Relaxed point defects in Zr3Ni2Sc3 (Amm2)

Each is one defect in a periodic cell, named by the atoms that it adds and removes. Nearby atoms may have rearranged, and its site needn't be the most stable one. Unless it was free, the lattice is the bulk crystal's, which may come from another functional.

One interstitial H atom (HNi12Sc18Zr18, net moment 0.8 μB), relaxed in r2SCAN with the lattice free:
49
Lattice="-8.904 0 -0.0395 0 -9.8635 0.0001 -8.857 0.0001 11.0641" pbc="T T T"
H -5.53 -0.002 0.336
Sc -4.454 -8.244 0.862
Sc -4.46 -4.933 0.851
Sc -4.454 -1.623 0.861
Zr -7.235 -6.576 1.508
Zr -1.671 -6.578 1.527
Zr -7.235 -3.291 1.508
Zr -1.671 -3.288 1.527
Zr -7.222 -0.002 1.482
Zr -1.679 -0.002 1.527
Ni -8.903 -8.224 2.601
Ni -8.903 -4.933 2.602
Ni -8.903 -1.643 2.601
Ni -4.404 -6.578 2.873
Ni -4.404 -3.288 2.872
Ni -4.354 -0.002 2.971
Sc -11.633 -8.21 4.034
Sc -6.089 -8.225 4.012
Sc -11.644 -4.933 4.016
Sc -6.092 -4.933 4.018
Sc -11.633 -1.656 4.034
Sc -6.089 -1.642 4.012
Zr -8.87 -6.577 4.768
Zr -8.87 -3.29 4.768
Zr -8.866 -0.001 4.766
Sc -13.333 -0.001 6.349
Sc -13.334 -6.574 6.364
Sc -13.334 -3.292 6.364
Zr -10.548 -8.221 7.046
Zr -7.206 -8.216 7.045
Zr -10.549 -4.933 7.039
Zr -7.206 -1.65 7.045
Zr -10.548 -1.646 7.046
Zr -7.201 -4.933 7.055
Ni -8.869 -0.001 8.147
Ni -8.876 -6.574 8.15
Ni -8.876 -3.292 8.15
Ni -13.281 -8.222 8.382
Ni -13.294 -4.933 8.391
Ni -13.281 -1.644 8.382
Sc -14.983 -6.575 9.524
Sc -14.983 -3.291 9.524
Sc -14.981 -0.001 9.509
Sc -11.632 -6.579 9.573
Sc -11.631 -3.287 9.573
Sc -11.614 -0.001 9.562
Zr -8.86 -8.222 10.315
Zr -8.854 -4.933 10.322
Zr -8.86 -1.645 10.315
